Relaxed structures from a DFT study of the etch step (*Si)SiF3 + HF(g) → *SiH + SiF4(g) (HF breaking the last Si-Si back bond; once the site has reacted with 2 HF) on Si(110), with one H on each top Si atom

They can include metastable forms, forms that only their symmetry keeps from distorting, and reference structures, such as a clean host or a free molecule. Many lattices were held, and may come from another functional. Learned potentials proposed many of the starting structures, and made any amorphous part.

A slab (4 F, 26 H and 60 Si atoms), relaxed in r2SCAN+rVV10 with the first 24 atoms held:
90
Lattice="11.531 0 0 0 10.8715 0 0 0 25" pbc="T T F"
H 0 0.874 6
H 3.844 0.874 6
H 7.687 0.874 6
H 1.922 3.203 6
H 5.766 3.203 6
H 9.609 3.203 6
H 0 6.309 6
H 3.844 6.309 6
H 7.687 6.309 6
H 1.922 8.639 6
H 5.766 8.639 6
H 9.609 8.639 6
Si 0 0 7.214
Si 3.844 0 7.214
Si 7.687 0 7.214
Si 1.922 4.077 7.214
Si 5.766 4.077 7.214
Si 9.609 4.077 7.214
Si 0 5.436 7.214
Si 3.844 5.436 7.214
Si 7.687 5.436 7.214
Si 1.922 9.513 7.214
Si 5.766 9.513 7.214
Si 9.609 9.513 7.214
Si 0.008 1.388 9.102
Si 3.852 1.366 9.129
Si 7.675 1.369 9.124
Si 1.937 2.721 9.12
Si 9.6 2.713 9.113
Si 0 6.788 9.117
Si 3.853 6.775 9.145
Si 7.672 6.786 9.123
Si 1.926 8.141 9.12
Si 9.606 8.144 9.113
Si 5.759 8.153 9.124
Si 5.764 2.74 9.194
Si 3.831 0.004 11.038
Si 7.677 0.005 11.031
Si 0.01 0.052 11.012
Si 9.595 4.058 11.028
Si 0.004 5.385 11
Si 7.687 5.429 11.045
Si 1.903 9.536 11.006
Si 5.753 9.528 11.027
Si 9.631 9.574 10.969
Si 1.936 4.049 11.053
Si 3.846 5.419 11.084
Si 5.766 4.059 11.208
Si 7.757 6.926 12.835
Si 9.692 8.191 12.821
Si 0.002 6.772 12.862
Si 3.834 6.843 12.942
Si 1.891 8.15 12.882
Si 5.774 8.18 12.933
Si 3.796 1.268 13.023
Si 7.713 1.271 13.012
Si 11.522 1.384 12.954
Si 1.929 2.725 13.003
Si 9.579 2.712 12.954
Si 5.749 2.579 13.154
H 6.474 4.915 14.397
Si 7.743 5.61 14.717
Si 9.541 4.131 14.817
Si 11.45 5.466 14.791
Si 1.841 9.445 14.818
Si 9.704 9.405 14.787
Si 11.525 10.86 14.829
Si 1.837 4.154 14.875
Si 5.788 9.451 14.901
Si 3.788 10.699 14.897
Si 7.794 10.698 14.877
Si 3.499 5.81 15.013
Si 5.637 2.889 15.536
H 4.797 5.415 15.602
H 2.964 6.856 15.923
H 7.576 6.372 15.981
H 11.449 6.352 15.993
H 5.779 8.49 16.041
H 9.76 8.485 15.961
H 1.718 8.602 16.039
H 3.628 0.646 16.127
H 8.063 0.645 16.089
H 11.515 0.82 16.069
F 4.186 3.133 16.126
H 1.717 3.339 16.113
H 9.513 3.316 16.066
F 5.922 1.443 16.177
F 6.613 3.746 16.451
H 6.157 0.366 17.625
F 6.242 10.472 18.141

A slab (4 F, 26 H and 60 Si atoms), relaxed in r2SCAN+rVV10 with the first 24 atoms held:
90
Lattice="11.531 0 0 0 10.8715 0 0 0 25" pbc="T T F"
H 0 0.874 6
H 3.844 0.874 6
H 7.687 0.874 6
H 1.922 3.203 6
H 5.766 3.203 6
H 9.609 3.203 6
H 0 6.309 6
H 3.844 6.309 6
H 7.687 6.309 6
H 1.922 8.639 6
H 5.766 8.639 6
H 9.609 8.639 6
Si 0 0 7.214
Si 3.844 0 7.214
Si 7.687 0 7.214
Si 1.922 4.077 7.214
Si 5.766 4.077 7.214
Si 9.609 4.077 7.214
Si 0 5.436 7.214
Si 3.844 5.436 7.214
Si 7.687 5.436 7.214
Si 1.922 9.513 7.214
Si 5.766 9.513 7.214
Si 9.609 9.513 7.214
Si -0.001 1.365 9.122
Si 3.845 1.357 9.128
Si 7.687 1.357 9.127
Si 1.924 2.718 9.126
Si 5.766 2.715 9.115
Si 9.606 2.718 9.126
Si 0 6.795 9.125
Si 3.844 6.795 9.133
Si 7.687 6.795 9.134
Si 1.922 8.152 9.125
Si 5.765 8.152 9.128
Si 9.609 8.152 9.126
Si 0 0.007 11.036
Si 1.925 4.081 11.041
Si 5.765 4.076 11.022
Si 9.605 4.081 11.04
Si -0.001 5.433 11.04
Si 1.915 9.516 11.037
Si 5.766 9.505 11.049
Si 9.615 9.515 11.039
Si 3.844 10.864 11.044
Si 7.688 10.864 11.042
Si 3.846 5.436 11.056
Si 7.684 5.436 11.059
Si 0.001 1.378 12.945
Si 5.767 2.692 12.907
Si 9.6 2.718 12.95
Si 1.914 8.154 12.948
Si 3.843 1.348 12.963
Si 7.69 1.35 12.96
Si 1.934 2.718 12.952
Si 3.842 6.8 12.977
Si 7.687 6.798 12.982
Si 11.53 6.785 12.96
Si 5.765 8.158 12.98
Si 9.613 8.156 12.955
H 5.77 3.588 14.094
Si 0.002 0.017 14.845
Si 1.914 4.062 14.869
Si 9.625 4.058 14.868
Si 0.002 5.393 14.854
Si 1.901 9.525 14.852
Si 5.763 9.527 14.891
Si 9.626 9.534 14.858
Si 3.828 10.851 14.873
Si 7.695 10.858 14.873
Si 7.931 5.645 15.018
Si 3.605 5.653 15.013
H 4.863 5.075 15.527
H 6.68 5.055 15.538
H 3.155 6.665 16.009
H 8.381 6.657 16.016
H 3.779 0.835 16.095
H 0.013 0.879 16.065
H 7.731 0.856 16.089
H 1.906 3.198 16.089
H 9.634 3.189 16.084
H 11.529 6.256 16.074
H 5.767 8.645 16.098
H 1.863 8.683 16.083
H 9.663 8.69 16.089
F 5.676 2.649 16.387
Si 5.822 2.728 17.941
F 7.223 3.318 18.299
F 5.683 1.297 18.547
F 4.703 3.653 18.516

A slab (4 F, 26 H and 60 Si atoms), relaxed in r2SCAN+rVV10 with the first 24 atoms held:
90
Lattice="11.531 0 0 0 10.8715 0 0 0 25" pbc="T T F"
H 0 0.874 6
H 3.844 0.874 6
H 7.687 0.874 6
H 1.922 3.203 6
H 5.766 3.203 6
H 9.609 3.203 6
H 0 6.309 6
H 3.844 6.309 6
H 7.687 6.309 6
H 1.922 8.639 6
H 5.766 8.639 6
H 9.609 8.639 6
Si 0 0 7.214
Si 3.844 0 7.214
Si 7.687 0 7.214
Si 1.922 4.077 7.214
Si 5.766 4.077 7.214
Si 9.609 4.077 7.214
Si 0 5.436 7.214
Si 3.844 5.436 7.214
Si 7.687 5.436 7.214
Si 1.922 9.513 7.214
Si 5.766 9.513 7.214
Si 9.609 9.513 7.214
Si 3.855 1.369 9.126
Si 7.678 1.367 9.127
Si 11.521 1.389 9.101
Si 1.93 2.713 9.114
Si 9.592 2.722 9.119
Si 0 6.788 9.117
Si 3.859 6.784 9.123
Si 7.678 6.776 9.143
Si 1.926 8.145 9.113
Si 9.606 8.141 9.119
Si 5.771 8.153 9.124
Si 5.766 2.74 9.195
Si 3.855 0.01 11.037
Si 7.7 0.005 11.036
Si 11.519 0.054 11.011
Si 1.935 4.056 11.033
Si 3.844 5.426 11.044
Si 11.526 5.383 10.999
Si 5.777 9.53 11.026
Si 9.627 9.537 11.002
Si 1.899 9.58 10.967
Si 9.594 4.048 11.053
Si 7.685 5.418 11.082
Si 5.766 4.058 11.211
Si 3.77 6.928 12.828
Si 1.836 8.192 12.813
Si 7.698 6.846 12.936
Si 11.527 6.773 12.858
Si 5.755 8.179 12.929
Si 9.64 8.153 12.878
Si 3.82 1.277 13.025
Si 7.733 1.265 13.023
Si 0.007 1.381 12.957
Si 1.947 2.712 12.963
Si 9.601 2.721 13.001
Si 5.788 2.584 13.165
H 5.024 4.889 14.357
Si 3.778 5.608 14.706
Si 1.974 4.138 14.823
Si 0.067 5.473 14.79
Si 1.828 9.401 14.782
Si 9.687 9.439 14.819
Si 0.004 10.854 14.831
Si 9.686 4.153 14.871
Si 5.743 9.443 14.901
Si 3.74 10.692 14.884
Si 7.742 10.693 14.896
Si 8.009 5.793 14.998
Si 5.91 2.897 15.549
H 6.698 5.366 15.532
H 0.061 6.361 15.99
H 3.976 6.365 15.969
H 8.497 6.822 15.953
H 1.775 8.475 15.953
H 5.751 8.473 16.033
H 9.807 8.585 16.033
H 3.476 0.621 16.108
H 7.901 0.643 16.123
H 0.022 0.815 16.071
H 2.01 3.33 16.077
H 9.811 3.343 16.112
F 5.591 1.455 16.185
F 7.357 3.11 16.162
F 4.939 3.775 16.449
H 5.797 0.353 17.597
F 5.892 10.453 18.104

A slab (4 F, 26 H and 60 Si atoms), relaxed in r2SCAN+rVV10 with the first 24 atoms held:
90
Lattice="11.531 0 0 0 10.8715 0 0 0 25" pbc="T T F"
H 0 0.874 6
H 3.844 0.874 6
H 7.687 0.874 6
H 1.922 3.203 6
H 5.766 3.203 6
H 9.609 3.203 6
H 0 6.309 6
H 3.844 6.309 6
H 7.687 6.309 6
H 1.922 8.639 6
H 5.766 8.639 6
H 9.609 8.639 6
Si 0 0 7.214
Si 3.844 0 7.214
Si 7.687 0 7.214
Si 1.922 4.077 7.214
Si 5.766 4.077 7.214
Si 9.609 4.077 7.214
Si 0 5.436 7.214
Si 3.844 5.436 7.214
Si 7.687 5.436 7.214
Si 1.922 9.513 7.214
Si 5.766 9.513 7.214
Si 9.609 9.513 7.214
Si 3.855 1.369 9.126
Si 7.678 1.368 9.127
Si 11.521 1.389 9.101
Si 1.929 2.713 9.114
Si 9.592 2.722 9.119
Si 0 6.788 9.117
Si 3.859 6.784 9.123
Si 7.678 6.775 9.144
Si 1.926 8.145 9.113
Si 9.606 8.141 9.119
Si 5.771 8.153 9.123
Si 5.766 2.741 9.195
Si 3.854 0.009 11.037
Si 7.699 0.005 11.035
Si 11.519 0.054 11.01
Si 1.936 4.057 11.031
Si 3.844 5.427 11.045
Si 11.526 5.384 10.999
Si 5.777 9.53 11.024
Si 9.627 9.537 11.002
Si 1.899 9.579 10.968
Si 9.594 4.048 11.053
Si 7.685 5.419 11.083
Si 5.766 4.058 11.211
Si 3.77 6.929 12.829
Si 1.836 8.193 12.815
Si 7.697 6.846 12.938
Si 11.527 6.774 12.858
Si 5.754 8.181 12.928
Si 9.64 8.152 12.879
Si 3.819 1.275 13.023
Si 7.734 1.264 13.022
Si 0.007 1.382 12.955
Si 1.948 2.712 12.96
Si 9.601 2.723 13.001
Si 5.788 2.582 13.163
H 5.03 4.895 14.363
Si 3.78 5.61 14.707
Si 1.977 4.138 14.819
Si 0.069 5.472 14.79
Si 1.828 9.403 14.784
Si 9.69 9.439 14.818
Si 0.005 10.856 14.83
Si 9.686 4.153 14.871
Si 5.744 9.443 14.9
Si 3.741 10.694 14.884
Si 7.743 10.693 14.895
Si 8.013 5.797 15.002
Si 5.907 2.891 15.547
H 6.704 5.378 15.549
H 8.512 6.83 15.948
H 0.064 6.359 15.991
H 3.971 6.368 15.97
H 1.773 8.477 15.954
H 5.752 8.47 16.029
H 9.812 8.588 16.033
H 3.48 0.627 16.106
H 7.907 0.644 16.121
H 0.02 0.818 16.069
H 2.01 3.329 16.072
H 9.81 3.342 16.112
F 5.598 1.45 16.187
F 7.354 3.117 16.156
F 4.93 3.766 16.444
H 5.837 0.341 17.615
F 5.915 10.428 18.105

A slab (4 F, 26 H and 60 Si atoms), relaxed in r2SCAN+rVV10 with the first 24 atoms held:
90
Lattice="11.531 0 0 0 10.8715 0 0 0 25" pbc="T T F"
H 0 0.874 6
H 3.844 0.874 6
H 7.687 0.874 6
H 1.922 3.203 6
H 5.766 3.203 6
H 9.609 3.203 6
H 0 6.309 6
H 3.844 6.309 6
H 7.687 6.309 6
H 1.922 8.639 6
H 5.766 8.639 6
H 9.609 8.639 6
Si 0 0 7.214
Si 3.844 0 7.214
Si 7.687 0 7.214
Si 1.922 4.077 7.214
Si 5.766 4.077 7.214
Si 9.609 4.077 7.214
Si 0 5.436 7.214
Si 3.844 5.436 7.214
Si 7.687 5.436 7.214
Si 1.922 9.513 7.214
Si 5.766 9.513 7.214
Si 9.609 9.513 7.214
Si 3.856 1.37 9.124
Si 7.677 1.367 9.128
Si 11.521 1.389 9.1
Si 1.93 2.713 9.114
Si 9.592 2.721 9.119
Si 0 6.789 9.116
Si 3.859 6.784 9.124
Si 7.678 6.776 9.143
Si 1.926 8.144 9.113
Si 9.606 8.14 9.117
Si 5.771 8.153 9.126
Si 5.766 2.741 9.195
Si 3.853 0.007 11.032
Si 7.7 0.002 11.035
Si 11.519 0.053 11.009
Si 1.935 4.059 11.031
Si 3.845 5.429 11.047
Si 11.527 5.386 10.998
Si 5.777 9.527 11.032
Si 9.628 9.536 11
Si 1.898 9.577 10.969
Si 9.595 4.05 11.052
Si 7.685 5.419 11.081
Si 5.766 4.059 11.211
Si 3.767 6.924 12.839
Si 1.835 8.193 12.819
Si 7.701 6.842 12.939
Si 11.527 6.77 12.861
Si 9.641 8.15 12.875
Si 5.755 8.171 12.937
Si 3.819 1.29 13.005
Si 7.734 1.27 13.015
Si 0.006 1.382 12.953
Si 1.943 2.717 12.961
Si 9.601 2.725 12.999
Si 5.79 2.588 13.166
H 5.028 4.884 14.366
Si 3.779 5.599 14.714
Si 1.972 4.133 14.828
Si 0.064 5.468 14.794
Si 1.822 9.41 14.786
Si 9.691 9.44 14.811
Si 3.742 10.695 14.849
Si 0 10.864 14.833
Si 9.682 4.148 14.876
Si 5.752 9.461 14.893
Si 7.753 10.705 14.891
Si 8.01 5.792 15.005
Si 5.898 2.851 15.554
H 6.698 5.384 15.554
H 8.516 6.827 15.944
H 0.058 6.36 15.992
H 3.977 6.355 15.977
H 1.784 8.489 15.96
H 9.81 8.589 16.027
H 3.501 0.646 16.073
H 7.915 0.645 16.123
H 0.01 0.826 16.07
F 5.608 1.403 16.149
H 1.999 3.319 16.077
H 9.802 3.333 16.113
H 5.743 8.531 16.062
F 7.338 3.118 16.16
F 4.901 3.72 16.435
H 2.544 1.065 17.363
F 1.932 1.304 18.021

A slab (26 H and 59 Si atoms), relaxed in r2SCAN+rVV10 with the first 24 atoms held:
85
Lattice="11.531 0 0 0 10.8715 0 0 0 25" pbc="T T F"
H 0 0.874 6
H 3.844 0.874 6
H 7.687 0.874 6
H 1.922 3.203 6
H 5.766 3.203 6
H 9.609 3.203 6
H 0 6.309 6
H 3.844 6.309 6
H 7.687 6.309 6
H 1.922 8.639 6
H 5.766 8.639 6
H 9.609 8.639 6
Si 0 0 7.214
Si 3.844 0 7.214
Si 7.687 0 7.214
Si 1.922 4.077 7.214
Si 5.766 4.077 7.214
Si 9.609 4.077 7.214
Si 0 5.436 7.214
Si 3.844 5.436 7.214
Si 7.687 5.436 7.214
Si 1.922 9.513 7.214
Si 5.766 9.513 7.214
Si 9.609 9.513 7.214
Si 0 1.365 9.121
Si 3.845 1.359 9.125
Si 7.686 1.359 9.125
Si 1.923 2.719 9.125
Si 5.765 2.718 9.124
Si 9.607 2.719 9.125
Si 0 6.795 9.123
Si 3.844 6.793 9.133
Si 7.686 6.793 9.133
Si 5.765 8.149 9.124
Si 1.921 8.151 9.125
Si 9.609 8.15 9.124
Si 0 0.006 11.034
Si 1.923 4.083 11.039
Si 5.765 4.079 11.04
Si 9.607 4.083 11.038
Si 0 5.439 11.042
Si 1.915 9.514 11.036
Si 5.766 9.502 11.044
Si 9.616 9.514 11.035
Si 3.843 10.859 11.033
Si 7.688 10.859 11.034
Si 3.844 5.437 11.059
Si 7.686 5.437 11.059
Si 3.839 1.342 12.948
Si 7.692 1.342 12.948
Si -0.001 1.377 12.942
Si 1.932 2.716 12.946
Si 5.765 2.675 12.917
Si 9.598 2.717 12.946
Si -0.001 6.798 12.959
Si 3.841 6.8 12.979
Si 7.689 6.8 12.98
Si 1.918 8.163 12.957
Si 5.765 8.154 12.973
Si 9.611 8.164 12.957
H 5.765 3.513 14.15
Si 0 0.023 14.848
Si 0.001 5.4 14.845
Si 1.906 4.063 14.86
Si 9.627 4.063 14.86
Si 1.908 9.542 14.861
Si 5.765 9.526 14.876
Si 9.622 9.543 14.863
Si 3.841 10.865 14.869
Si 7.689 10.865 14.869
Si 3.608 5.641 15.012
Si 7.924 5.639 15.011
H 4.858 5.044 15.522
H 6.676 5.034 15.52
H 8.359 6.648 16.018
H 3.168 6.652 16.015
H 0.001 0.892 16.064
H 3.845 0.882 16.07
H 7.684 0.883 16.07
H 1.888 3.199 16.079
H 9.645 3.198 16.078
H 0 6.257 16.07
H 5.765 8.648 16.087
H 1.87 8.697 16.09
H 9.658 8.696 16.09
